Relaxed surfaces of Li6TaSb17O48 (P1)

Miller indices refer to the conventional cell with roughly a = 5.6 Å, b = 14.2 Å, c = 10.3 Å, alpha = 90.0°, beta = 96.3°, gamma = 90.0°. A slab's termination, or an adsorbate's site, needn't be the most stable one. Unless it was free, the lattice is the bulk crystal's, which may come from another functional.

A (010) slab (6 Li, 48 O, 17 Sb and 1 Ta atoms), relaxed in r2SCAN with the first 30 atoms held:
72
Lattice="5.6356 0 0 -1.1483 10.2261 0 0 0 28.726" pbc="T T F"
O -0.705 6.917 11.743
O 1.107 4.313 11.834
O 2.738 1.767 11.885
O 2.161 6.897 12.179
O 0.519 9.405 12.238
O -0.117 1.819 12.29
O 3.828 4.277 12.396
Sb 0.464 7.676 13.111
Li 5.632 0.003 13.194
Sb 2.251 5.118 13.207
Sb 4.03 2.543 13.3
O 0.665 5.947 14.011
O 4.609 8.423 14.105
O 3.962 0.814 14.178
O 2.336 3.337 14.231
O 1.749 8.449 14.535
O 3.385 5.928 14.59
O 5.196 3.314 14.66
O 1.241 0.837 14.761
Sb 3.44 7.66 15.466
Sb 2.82 0.002 15.564
Li -0.569 5.115 15.568
Sb 1.056 2.575 15.656
O 3.254 9.396 16.363
O 1.118 4.304 16.535
O -0.705 6.919 16.468
O 2.746 1.785 16.586
O 2.161 6.9 16.894
O 0.533 9.413 16.949
O -0.114 1.806 17.015
O 0.374 9.038 7.182
O 5.375 1.857 7.451
O 3.489 4.091 7.544
O 2.135 6.699 7.481
Li 0.357 0.087 8.004
Sb 0.584 7.643 8.341
Ta 4.159 2.503 8.541
Sb 2.252 5.118 8.6
O 0.448 5.775 9.119
O 3.691 0.82 9.327
O 4.554 8.248 9.255
O 2.169 3.308 9.462
O 1.711 8.381 9.842
O 5.139 3.248 9.958
O 3.314 5.844 10.013
O 1.137 0.802 10.084
Sb 3.458 7.663 10.731
Sb 1.615 10.215 10.82
Sb 1.067 2.579 10.945
Li 5.025 5.089 10.919
O 3.246 9.424 11.577
O 3.834 4.308 17.169
Sb 0.459 7.676 17.833
Li 4.457 10.199 17.845
Sb 2.214 5.12 17.943
Sb 4.05 2.56 18.024
O 3.904 0.734 18.727
O 0.59 5.925 18.699
O 4.564 8.412 18.81
O 2.304 3.285 18.928
O 1.665 8.406 19.322
O 3.211 5.892 19.42
O 5.139 3.123 19.509
O 1.056 0.67 19.652
Sb 2.863 0.043 20.163
Sb 3.52 7.63 20.236
Sb 1.171 2.551 20.425
Li -0.383 5.162 21.009
O 2.99 9.282 21.222
O 2.748 1.624 21.274
O 4.666 6.924 21.475
O 0.913 3.891 21.636

A (010) slab (6 Li, 48 O, 17 Sb and 1 Ta atoms), relaxed in r2SCAN with the first 30 atoms held:
72
Lattice="5.6356 0 0 -1.1483 10.2261 0 0 0 28.7753" pbc="T T F"
O -0.7 6.909 11.748
O 2.748 1.77 11.832
O 1.11 4.28 11.816
O 2.157 6.884 12.189
O 0.532 9.411 12.229
O -0.102 1.831 12.281
O 3.793 4.263 12.445
Sb 0.468 7.679 13.106
Sb 2.219 5.091 13.231
Li -1.131 10.209 13.202
Ta 4.111 2.534 13.294
O 0.634 5.939 14.007
O 4.606 8.418 14.109
O 3.852 0.875 14.209
O 2.306 3.331 14.246
O 1.737 8.44 14.547
O 3.363 5.922 14.607
O 5.212 3.277 14.663
O 1.199 0.826 14.808
Sb 3.437 7.653 15.475
Li 5.058 5.114 15.594
Sb 1.638 10.209 15.588
Sb 1.087 2.588 15.686
O 3.242 9.393 16.365
O -0.705 6.917 16.481
O 2.738 1.767 16.624
O 1.107 4.313 16.573
O 2.161 6.897 16.918
O -0.117 1.819 17.029
O 0.519 9.405 16.977
O 0.333 9.004 7.145
O 5.287 1.81 7.3
O 3.6 4.172 7.536
O 2.184 6.746 7.482
Li 0.223 0.057 7.854
Sb 0.59 7.651 8.339
Sb 4.123 2.511 8.523
Sb 2.31 5.16 8.577
O 0.493 5.764 9.091
O 3.785 0.77 9.327
O 4.56 8.22 9.266
O 2.265 3.291 9.414
O 1.723 8.384 9.84
O 1.154 0.795 10.027
O 5.158 3.28 9.965
O 3.325 5.836 10.038
Sb 3.461 7.662 10.749
Sb 2.776 0.001 10.808
Sb 1.092 2.555 10.895
Li 5.021 5.065 10.935
O 3.247 9.419 11.598
O 3.827 4.301 17.182
Sb 0.453 7.667 17.859
Li 4.447 10.197 17.853
Sb 4.052 2.558 18.047
Sb 2.214 5.121 17.968
O 0.589 5.923 18.73
O 3.91 0.731 18.752
O 4.557 8.407 18.83
O 2.308 3.285 18.952
O 1.661 8.403 19.345
O 3.213 5.889 19.443
O 5.138 3.123 19.534
O 1.057 0.67 19.67
Sb 2.862 0.042 20.183
Sb 3.517 7.628 20.261
Sb 1.172 2.55 20.447
Li -0.383 5.158 21.023
O 2.988 9.28 21.245
O 2.747 1.62 21.296
O 4.663 6.92 21.498
O 0.915 3.89 21.657

A (011) slab (12 Li, 96 O, 34 Sb and 2 Ta atoms), relaxed in r2SCAN with the first 70 atoms held:
144
Lattice="5.6356 0 0 -1.135 17.4791 0 0 0 31.4074" pbc="T T F"
O 1.695 7.984 11.656
O 1.254 10.724 11.716
O 0.128 5.875 11.953
O 0.448 3.084 12.113
Sb 4.588 4.322 12.132
O 2.901 5.542 12.225
Sb 4.043 12.907 12.247
O 3.305 2.711 12.35
O 1.783 0.684 12.646
O 1.121 15.131 12.826
Li 0.014 7.664 12.892
Li -0.564 16.393 12.904
O 4.511 0.187 12.983
O 3.841 14.653 13.125
O 2.349 12.615 13.435
Sb 1.617 2.432 13.531
O 2.76 9.797 13.552
Sb 1.069 11.013 13.65
O -0.426 12.253 13.668
O -0.101 9.461 13.82
O 4.397 4.62 14.068
O 3.961 7.362 14.11
Sb 2.813 5.765 14.268
Sb 2.264 14.487 14.282
O 1.68 4.156 14.424
O 1.231 6.91 14.452
O 0.119 2.05 14.717
Sb 4.586 0.494 14.895
O -0.692 16.726 14.886
O 2.885 1.707 14.991
Sb 4.046 9.081 15.003
O 2.174 16.361 15.125
O 0.678 14.319 15.425
Li 0.017 3.833 15.64
O 1.132 11.311 15.567
Li -0.556 12.57 15.66
O 3.398 13.838 15.748
O 3.853 10.823 15.896
O 2.355 8.8 16.192
O 2.748 5.989 16.289
Sb 0.477 16.06 16.301
Sb 1.103 7.204 16.392
O -0.422 8.415 16.419
O -0.102 5.66 16.602
O 4.39 0.79 16.827
Sb 2.786 1.897 17.035
O 3.852 3.537 16.953
Sb 2.267 10.672 17.039
O 1.667 0.3 17.194
O 1.199 3.023 17.263
O -1.013 15.69 17.489
O -0.691 12.894 17.649
Sb 3.453 14.14 17.665
Ta 4.111 5.249 17.764
O 1.762 15.356 17.761
O 2.175 12.537 17.883
O 0.676 10.499 18.175
O 1.11 7.469 18.317
Li 5.632 0.005 18.422
Li -0.564 8.74 18.415
O 3.388 10.007 18.51
O 3.793 6.948 18.671
O 2.306 4.943 18.967
O 2.738 2.099 19.088
Sb 0.474 12.236 19.068
Sb 1.087 3.339 19.206
O 5.212 4.572 19.167
O -0.117 1.801 19.367
O 3.267 14.427 19.598
O 2.827 17.16 19.655
O 4.218 5.901 7.381
O 4.034 7.311 7.517
O 1.06 2.456 7.565
O 3.568 3.046 7.826
O 3.852 0.15 7.946
Sb 1.703 10.108 7.95
Sb 2.429 1.355 8.207
O -0.087 17.374 8.238
O 4.039 12.209 8.279
O 3.744 15.064 8.565
O -0.058 9.638 8.743
Sb 3.461 4.682 8.81
O 1.435 11.838 8.773
Sb 2.75 13.39 8.877
O 1.166 14.499 8.967
Ta 4.073 16.815 9.225
O 0.522 6.941 9.325
Sb 4.598 8.063 9.341
O 2.851 9.298 9.427
Li -0.315 11.69 9.706
O 1.773 4.556 9.759
O 3.364 6.501 9.815
O 2.257 1.627 10.099
Li 0.511 2.611 10.172
O 4.622 4.034 10.195
O 4.925 0.993 10.333
O 2.266 16.477 10.629
Sb 1.614 6.264 10.779
O -0.496 16.129 10.755
O 2.679 13.609 10.855
Sb 1.008 14.921 10.883
O -0.173 13.339 11.015
O 4.462 8.514 11.248
O 3.944 11.203 11.297
Sb 3.384 0.798 11.501
Sb 2.834 9.588 11.501
Sb 2.217 6.803 19.777
Sb 1.689 15.564 19.801
O 0.579 13.923 20.004
O 0.098 16.676 20.051
O 4.677 11.805 20.315
Sb 3.501 10.242 20.435
O 5.005 9.024 20.531
O 1.815 11.508 20.472
Sb 4.034 1.385 20.589
O 2.185 8.687 20.646
O 0.707 6.633 21.015
O 1.053 3.635 21.149
O 3.481 6.21 21.139
Li 5.114 4.898 21.314
O 3.899 3.163 21.522
Li 4.73 13.527 21.517
O 2.358 1.149 21.701
O 1.646 15.719 21.817
O 5.186 0.737 22.024
Sb 0.594 8.35 21.98
Sb -0.069 16.99 21.998
O 4.402 15.386 22.163
O 3.219 10.603 22.37
Sb 1.64 11.802 22.427
Sb 2.263 3.145 22.567
O 2.977 13.233 22.633
O 0.606 10.128 22.817
Sb 3.367 6.499 23.017
O 0.258 12.845 23.039
O 4.674 8.029 23.142
O 2.174 4.953 23.323
O 1.939 7.748 23.344
Sb 2.843 15.083 23.289
O 4.734 5.279 23.471
Li 4.484 9.946 23.553
O 0.239 16.974 23.854
O 1.853 2.402 24.193
Li 0.89 1.007 24.674

A (011) slab (12 Li, 96 O, 34 Sb and 2 Ta atoms), relaxed in r2SCAN with the first 70 atoms held:
144
Lattice="5.6356 0 0 -1.135 17.4791 0 0 0 31.4074" pbc="T T F"
O 1.695 7.984 11.656
O 1.254 10.724 11.716
O 0.128 5.875 11.953
O 0.448 3.084 12.113
Sb 4.588 4.322 12.132
O 2.901 5.542 12.225
Sb 4.043 12.907 12.247
O 3.305 2.711 12.35
O 1.783 0.684 12.646
O 1.121 15.131 12.826
Li 0.014 7.664 12.892
Li -0.564 16.393 12.904
O 4.511 0.187 12.983
O 3.841 14.653 13.125
O 2.349 12.615 13.435
Sb 1.617 2.432 13.531
O 2.76 9.797 13.552
Sb 1.069 11.013 13.65
O -0.426 12.253 13.668
O -0.101 9.461 13.82
O 4.397 4.62 14.068
O 3.961 7.362 14.11
Sb 2.813 5.765 14.268
Sb 2.264 14.487 14.282
O 1.68 4.156 14.424
O 1.231 6.91 14.452
O 0.119 2.05 14.717
Sb 4.586 0.494 14.895
O -0.692 16.726 14.886
O 2.885 1.707 14.991
Sb 4.046 9.081 15.003
O 2.174 16.361 15.125
O 0.678 14.319 15.425
Li 0.017 3.833 15.64
O 1.132 11.311 15.567
Li -0.556 12.57 15.66
O 3.398 13.838 15.748
O 3.853 10.823 15.896
O 2.355 8.8 16.192
O 2.748 5.989 16.289
Sb 0.477 16.06 16.301
Sb 1.103 7.204 16.392
O -0.422 8.415 16.419
O -0.102 5.66 16.602
O 4.39 0.79 16.827
Sb 2.786 1.897 17.035
O 3.852 3.537 16.953
Sb 2.267 10.672 17.039
O 1.667 0.3 17.194
O 1.199 3.023 17.263
O -1.013 15.69 17.489
O -0.691 12.894 17.649
Sb 3.453 14.14 17.665
Ta 4.111 5.249 17.764
O 1.762 15.356 17.761
O 2.175 12.537 17.883
O 0.676 10.499 18.175
O 1.11 7.469 18.317
Li 5.632 0.005 18.422
Li -0.564 8.74 18.415
O 3.388 10.007 18.51
O 3.793 6.948 18.671
O 2.306 4.943 18.967
O 2.738 2.099 19.088
Sb 0.474 12.236 19.068
Sb 1.087 3.339 19.206
O 5.212 4.572 19.167
O -0.117 1.801 19.367
O 3.267 14.427 19.598
O 2.827 17.16 19.655
O 4.219 5.903 7.382
O 1.06 2.402 7.503
O 4.037 7.313 7.517
O 3.559 3.054 7.825
O 3.869 0.155 7.944
Sb 1.704 10.108 7.95
Sb 2.438 1.35 8.199
O 4.041 12.212 8.276
O -0.07 17.357 8.252
O 3.746 15.062 8.567
O -0.058 9.638 8.743
Sb 3.462 4.684 8.811
O 1.438 11.835 8.777
Sb 2.752 13.389 8.879
O 1.166 14.495 8.968
Ta 4.078 16.811 9.225
O 0.522 6.942 9.325
Sb 4.599 8.065 9.342
O 2.852 9.297 9.427
Li -0.314 11.692 9.702
O 1.772 4.558 9.756
O 3.364 6.501 9.816
O 2.26 1.631 10.092
Li 0.51 2.598 10.188
O 4.623 4.033 10.196
O 4.928 0.992 10.336
O 2.264 16.478 10.627
Sb 1.613 6.264 10.778
O -0.499 16.125 10.763
O 2.68 13.609 10.857
Sb 1.008 14.921 10.883
O -0.172 13.337 11.016
O 4.462 8.514 11.249
O 3.945 11.202 11.298
Sb 3.383 0.798 11.497
Sb 2.834 9.588 11.5
Sb 2.216 6.804 19.778
Sb 1.692 15.56 19.797
O 0.58 13.924 20.006
O 0.097 16.671 20.042
O 4.677 11.805 20.315
Sb 3.504 10.236 20.436
O 5.013 9.026 20.529
O 1.817 11.507 20.472
Sb 4.028 1.39 20.586
O 2.189 8.682 20.652
O 0.7 6.632 21.008
O 1.045 3.647 21.138
O 3.462 6.189 21.145
Li 5.119 4.928 21.309
Li 4.739 13.509 21.522
O 3.891 3.15 21.552
O 2.358 1.137 21.689
O 1.65 15.727 21.826
O 5.184 0.743 22.039
Sb 0.592 8.34 21.987
Sb -0.058 16.98 21.981
O 4.416 15.378 22.163
O 3.225 10.602 22.37
Sb 1.642 11.793 22.428
Sb 2.229 3.147 22.564
O 2.988 13.227 22.622
O 0.614 10.121 22.822
Sb 3.376 6.482 23.027
O 0.271 12.848 23.041
O 4.658 8.044 23.131
O 1.93 7.715 23.346
Sb 2.858 15.063 23.29
O 2.233 4.907 23.38
O 4.807 5.334 23.449
Li 4.487 9.943 23.559
O 0.127 17.08 23.855
Li 0.231 1.142 24.115
O 1.574 2.353 24.092

A (01-1) slab (12 Li, 96 O, 34 Sb and 2 Ta atoms), relaxed in r2SCAN with the first 69 atoms held:
144
Lattice="5.6356 0 0 1.1616 17.4913 0 0 0 31.382" pbc="T T F"
O 2.269 16.074 11.748
O 1.826 13.352 11.798
O 5.212 0.737 12.025
Ta 4.111 2.282 12.224
O 5.533 3.515 12.247
O 2.306 1.044 12.313
Sb 4.602 11.17 12.336
O 2.748 3.915 12.46
O 1.231 5.95 12.753
O 1.695 8.942 12.889
Li 5.65 7.667 12.976
Li 6.22 16.398 12.97
O 3.961 6.417 13.074
O 4.415 9.427 13.219
O 2.91 11.463 13.52
Sb 1.103 4.202 13.646
O 3.323 14.281 13.641
Sb 1.626 13.07 13.727
O 5.77 11.827 13.751
O 6.092 14.624 13.912
O 3.793 1.958 14.123
O 4.524 16.726 14.203
Sb 2.219 0.837 14.334
Sb 2.834 9.588 14.361
O 1.11 2.459 14.505
O 1.796 17.203 14.568
O 5.214 4.559 14.803
Sb 4.046 6.112 14.988
O 5.535 7.355 14.974
O 2.355 4.896 15.097
Sb 4.599 15.009 15.098
O 2.76 7.715 15.208
O 1.254 9.75 15.508
O 1.681 12.766 15.64
Li 5.071 2.768 15.742
Li 5.646 11.508 15.748
O 3.975 10.236 15.83
O 4.403 13.269 15.989
O 2.899 15.301 16.28
O 2.157 0.633 16.398
Sb 1.069 8.007 16.393
O 5.768 15.669 16.518
Sb 1.63 16.915 16.506
O 4.935 0.975 16.677
O 3.853 5.815 16.922
O 3.388 3.078 16.974
Sb 2.267 4.683 17.14
Sb 2.8 13.422 17.105
O 0.676 3.551 17.335
O 1.132 6.282 17.281
O 5.209 8.382 17.576
Sb 4.043 9.937 17.746
O 2.349 8.717 17.846
O 5.532 11.179 17.751
Sb 3.44 1.349 17.857
O 2.752 11.538 17.945
O 1.212 13.561 18.245
O 1.693 16.612 18.423
Li 5.08 6.592 18.505
Li 5.666 15.357 18.502
O 3.866 14.018 18.635
O 4.41 17.097 18.751
O 1.753 1.646 19.044
O 2.175 4.472 19.176
Sb 1.1 11.817 19.159
O 4.615 2.009 19.274
Sb 0.474 3.252 19.265
O 4.944 4.806 19.441
O 3.841 9.654 19.681
Li 5.252 17.419 6.688
O 3.148 1.329 7.186
O 4.878 15.906 7.552
O 0.319 4.229 7.942
Li 0.596 8.867 7.852
O 2.908 3.885 8.11
O 3.134 6.675 8.062
Sb 2.262 14.022 8.114
O 6.038 6.96 8.264
Sb 1.707 5.423 8.391
O 4.833 11.769 8.365
O 4.467 9.054 8.585
Sb 2.773 2.073 8.82
O 2.117 12.167 8.755
O 1.856 9.542 9.032
Sb 3.445 10.729 8.974
O 6.338 14.316 9.244
Sb 4.482 7.273 9.424
Sb 5.184 15.926 9.409
O 6.697 17.144 9.413
O 3.462 14.649 9.585
O 2.725 0.062 9.685
O 1.137 2.064 9.861
Li 5.998 12.461 9.885
Li 5.551 3.834 10.049
O 3.929 2.511 10.3
O 1.566 5.155 10.273
O 4.332 5.563 10.399
Sb 1.088 0.293 10.829
O 2.882 7.633 10.755
O 5.704 7.96 10.868
O 3.262 10.448 10.93
Sb 1.57 9.185 10.967
O 6.034 10.744 11.085
O 4.516 12.856 11.398
O 4.997 15.614 11.356
Sb 2.815 5.773 11.634
Sb 3.408 14.491 11.6
O 3.374 6.913 19.688
Sb 2.257 8.515 19.891
Sb 2.814 17.251 19.896
O 0.626 7.436 20.147
O 1.145 10.11 20.1
O 5.292 12.285 20.366
O 2.38 12.555 20.537
Ta 4.192 13.863 20.539
Sb 3.459 5.21 20.609
O 5.612 15.071 20.676
O 2.809 15.462 20.807
O 1.284 17.489 21.101
O 0.467 2.964 21.205
O 2.825 0.552 21.264
Li 4.546 1.621 21.289
O 3.323 3.496 21.622
O 1.72 5.431 21.585
Li 5.366 10.596 21.657
O 2.24 8.219 21.966
O 4.544 5.9 22.058
Sb 0.483 6.999 22.054
Sb 1.186 15.789 22.147
O 3.852 13.446 22.39
Sb 2.262 12.356 22.496
Sb 1.642 3.599 22.586
O 5.14 8.589 22.638
O 3.593 10.794 22.599
O 1.268 14.012 22.904
Sb 2.75 0.253 23.149
O 0.973 11.179 23.099
O 5.262 16.282 23.199
Sb 3.379 9.065 23.436
O 2.466 16.56 23.506
O 1.639 1.965 23.574
O 4.18 1.357 23.655
O 1.033 6.227 23.876
O 0.838 4.817 23.997

A (021) slab (12 Li, 96 O, 34 Sb and 2 Ta atoms), relaxed in r2SCAN with the first 56 atoms held:
144
Lattice="5.6356 0 0 -2.2833 24.8802 0 0 0 27.5728" pbc="T T F"
O 1.68 2.584 11.729
O 2.228 23.242 11.693
O 2.355 7.553 11.846
O -0.691 11.898 11.854
Sb 2.267 9.6 12.02
Li -1.712 22.016 12.044
O -0.422 7.265 12.189
O 2.175 11.639 12.194
O 2.827 16.589 12.323
O -0.028 20.8 12.391
Sb 1.103 6.115 12.566
Sb 2.895 18.51 12.586
O 0.119 0.697 12.707
O 0.106 16.275 12.815
O 2.693 20.45 12.832
O 2.748 4.934 12.875
Li 0.017 2.686 12.982
Sb 1.685 15.132 12.998
O 2.885 0.465 13.079
O 0.676 9.816 13.148
O 3.267 13.993 13.18
O -0.102 4.729 13.279
Sb 0.474 11.751 13.412
Sb 2.302 24.17 13.393
O 3.388 9.463 13.629
O 0.547 13.672 13.671
O 1.201 18.632 13.804
O -1.84 22.991 13.8
Li -0.564 8.238 13.962
Sb 1.116 20.679 13.978
O -1.575 18.368 14.144
O 1.026 22.727 14.148
O 3.852 2.845 14.318
O 1.11 7.007 14.293
Ta 4.111 4.729 14.512
Sb -0.079 17.193 14.541
O -1.02 11.783 14.654
O 1.199 2.463 14.783
O 3.793 6.634 14.801
Sb 2.786 1.326 14.943
Li -1.134 13.782 14.944
O 1.611 16.014 14.854
O 1.753 11.56 15.022
O 4.39 0.213 15.116
O -0.47 20.901 15.112
O -1.249 15.787 15.219
Sb 3.44 10.378 15.341
Sb -0.671 22.835 15.357
O 2.25 20.556 15.576
O -0.616 24.753 15.626
O 2.306 4.842 15.749
O -0.7 9.205 15.736
Sb 2.219 6.866 15.918
Li -1.704 19.33 15.916
O 5.212 4.559 16.061
O 2.157 8.933 16.084
O 0.673 8.544 7
O -1.416 21.562 7.385
O 1.836 10.447 7.597
O 1.896 14.103 8.125
O 2.478 19.431 8.192
Sb 2.017 12.146 8.376
O -0.024 3.277 8.622
Ta 3.013 21.236 8.57
O 2.272 23.134 8.649
Sb 1.296 8.571 8.722
O 2.913 7.631 9.002
O -0.029 18.912 8.988
O 2.964 16.684 9.121
Sb 1.64 17.936 9.119
O 2.937 3.084 9.315
Li 0.013 5.102 9.301
O 0.348 12.498 9.318
O 0.26 16.329 9.321
O -0.009 7.328 9.448
Sb 0.561 14.479 9.57
Sb 4.632 2.116 9.691
O 3.3 12.085 9.803
O 0.345 0.748 9.923
O 1.034 21.363 9.902
O 3.277 0.495 10.129
Sb 1.13 23.326 10.149
O -1.661 21.028 10.202
O 1.176 9.774 10.301
Li -0.553 10.793 10.317
O 3.999 5.475 10.376
Sb 4.062 7.397 10.596
O -1.09 14.49 10.608
Li -1.425 16.595 10.556
Sb -0.113 19.922 10.666
O 1.249 5.183 10.825
O 3.871 9.375 10.902
Sb 2.828 4.04 11.048
O 1.565 18.718 10.992
O 1.767 14.268 11.115
O -0.549 23.594 11.073
O -1.297 18.497 11.308
Sb 1.598 0.688 11.42
O 4.427 2.917 11.445
Sb 3.482 13.081 11.476
O 2.713 13.904 16.096
O 0.025 18.113 16.258
Sb 2.903 15.81 16.454
Sb 1.025 3.42 16.56
O 2.732 17.763 16.627
O -2.056 22.863 16.687
O 2.773 2.198 16.775
O -0.07 13.528 16.752
Sb 1.619 12.477 16.912
O 0.774 22.759 16.93
O 0.649 7.117 17.063
O 3.223 11.323 17.067
O -0.146 1.909 17.196
Li 0.549 0.095 17.34
Sb 0.525 9.031 17.343
Sb 2.352 21.45 17.287
O 3.399 6.698 17.446
O 0.512 10.96 17.569
O 1.237 15.979 17.657
O -1.811 20.275 17.728
Sb 1.215 18.052 17.873
O 4.043 15.589 17.991
O 0.984 20.097 17.999
Sb 3.89 1.71 18.341
O 1.077 4.06 18.346
Sb 0.073 14.583 18.435
Li 4.424 11.028 18.47
O 2.22 0.403 18.63
O 4.648 9.11 18.618
O 1.602 13.311 18.678
O 2.399 24.834 18.72
Sb 0.841 23.578 18.788
O 1.795 8.834 18.946
Sb 3.346 7.722 19.023
O 2.24 22.241 19.049
O -0.339 18.175 19.057
Li 4.94 4.715 19.346
O 2.45 17.992 19.332
Sb -0.655 20.256 19.305
O 3.936 3.078 19.547
O -0.461 22.415 19.529
Li 3.982 16.743 19.603
O -0.336 15.028 20.171
O 3.997 6.566 20.269

A (021) slab (12 Li, 96 O, 34 Sb and 2 Ta atoms), relaxed in r2SCAN with the first 56 atoms held:
144
Lattice="5.6356 0 0 -2.2833 24.8802 0 0 0 27.5728" pbc="T T F"
O 1.68 2.584 11.729
O 2.228 23.242 11.693
O 2.355 7.553 11.846
O -0.691 11.898 11.854
Sb 2.267 9.6 12.02
Li -1.712 22.016 12.044
O -0.422 7.265 12.189
O 2.175 11.639 12.194
O 2.827 16.589 12.323
O -0.028 20.8 12.391
Sb 1.103 6.115 12.566
Sb 2.895 18.51 12.586
O 0.119 0.697 12.707
O 0.106 16.275 12.815
O 2.693 20.45 12.832
O 2.748 4.934 12.875
Li 0.017 2.686 12.982
Sb 1.685 15.132 12.998
O 2.885 0.465 13.079
O 0.676 9.816 13.148
O 3.267 13.993 13.18
O -0.102 4.729 13.279
Sb 0.474 11.751 13.412
Sb 2.302 24.17 13.393
O 3.388 9.463 13.629
O 0.547 13.672 13.671
O 1.201 18.632 13.804
O -1.84 22.991 13.8
Li -0.564 8.238 13.962
Sb 1.116 20.679 13.978
O -1.575 18.368 14.144
O 1.026 22.727 14.148
O 3.852 2.845 14.318
O 1.11 7.007 14.293
Ta 4.111 4.729 14.512
Sb -0.079 17.193 14.541
O -1.02 11.783 14.654
O 1.199 2.463 14.783
O 3.793 6.634 14.801
Sb 2.786 1.326 14.943
Li -1.134 13.782 14.944
O 1.611 16.014 14.854
O 1.753 11.56 15.022
O 4.39 0.213 15.116
O -0.47 20.901 15.112
O -1.249 15.787 15.219
Sb 3.44 10.378 15.341
Sb -0.671 22.835 15.357
O 2.25 20.556 15.576
O -0.616 24.753 15.626
O 2.306 4.842 15.749
O -0.7 9.205 15.736
Sb 2.219 6.866 15.918
Li -1.704 19.33 15.916
O 5.212 4.559 16.061
O 2.157 8.933 16.084
O -1.445 21.531 7.369
O 1.626 13.615 7.938
O 2.739 10.153 8.071
O 0.226 10.305 8.107
O 2.467 19.397 8.2
O -0.051 3.239 8.57
Sb 1.702 11.718 8.559
Ta 3.003 21.199 8.575
O 2.271 23.113 8.652
Sb 1.324 8.815 8.819
O 2.699 7.512 9.015
O -0.025 18.843 9.006
O 3.015 16.665 9.112
Sb 1.652 17.875 9.115
O -0.11 7.54 9.2
O 0.329 16.214 9.188
O 2.922 3.092 9.323
Li 0.041 5.009 9.291
Sb 0.572 14.36 9.532
Sb 4.618 2.107 9.675
O 0.287 12.427 9.658
O 3.185 12.129 9.777
O 0.339 0.749 9.926
Li -0.87 10.818 9.938
O 1.037 21.343 9.902
O 3.276 0.493 10.124
Sb 1.13 23.309 10.148
O -1.649 21.001 10.193
O 4.031 5.502 10.328
O 1.158 9.827 10.444
Sb 4.053 7.418 10.549
O -1.082 14.496 10.583
Li -1.413 16.528 10.579
Sb -0.101 19.892 10.669
O 1.258 5.201 10.81
O 3.842 9.357 10.85
Sb 2.833 4.046 11.043
O 1.577 18.696 10.989
O 1.794 14.31 11.089
O -0.548 23.592 11.07
O -1.286 18.481 11.321
Sb 1.596 0.688 11.416
O 4.444 2.944 11.424
Sb 3.484 13.078 11.454
O 2.714 13.904 16.105
O 0.027 18.113 16.26
Sb 2.901 15.81 16.448
Sb 1.026 3.422 16.561
O 2.736 17.762 16.633
O -0.072 13.526 16.746
O -2.057 22.866 16.688
O 2.771 2.195 16.777
Sb 1.617 12.471 16.905
O 0.772 22.76 16.932
O 0.649 7.115 17.061
O 3.219 11.318 17.072
O -0.146 1.912 17.202
Li 0.545 0.095 17.337
Sb 0.523 9.031 17.34
Sb 2.35 21.453 17.284
O 3.401 6.695 17.443
O 0.509 10.958 17.572
O 1.236 15.979 17.661
O -1.814 20.276 17.724
Sb 1.215 18.049 17.874
O 4.045 15.592 17.99
O 0.985 20.1 17.995
Sb 3.889 1.71 18.342
O 1.084 4.076 18.341
Sb 0.071 14.579 18.425
Li 4.421 11.023 18.471
O 2.214 0.398 18.632
O 4.649 9.105 18.621
O 1.592 13.307 18.676
O 2.395 24.834 18.718
Sb 0.838 23.577 18.79
O 1.794 8.83 18.944
Sb 3.345 7.719 19.021
O 2.237 22.24 19.049
O -0.346 18.192 19.052
O 2.439 17.989 19.338
Sb -0.65 20.248 19.289
Li 4.923 4.72 19.357
O -0.464 22.405 19.532
O 3.919 3.077 19.55
Li 3.971 16.767 19.584
O -0.344 15.023 20.165
O 3.99 6.556 20.264
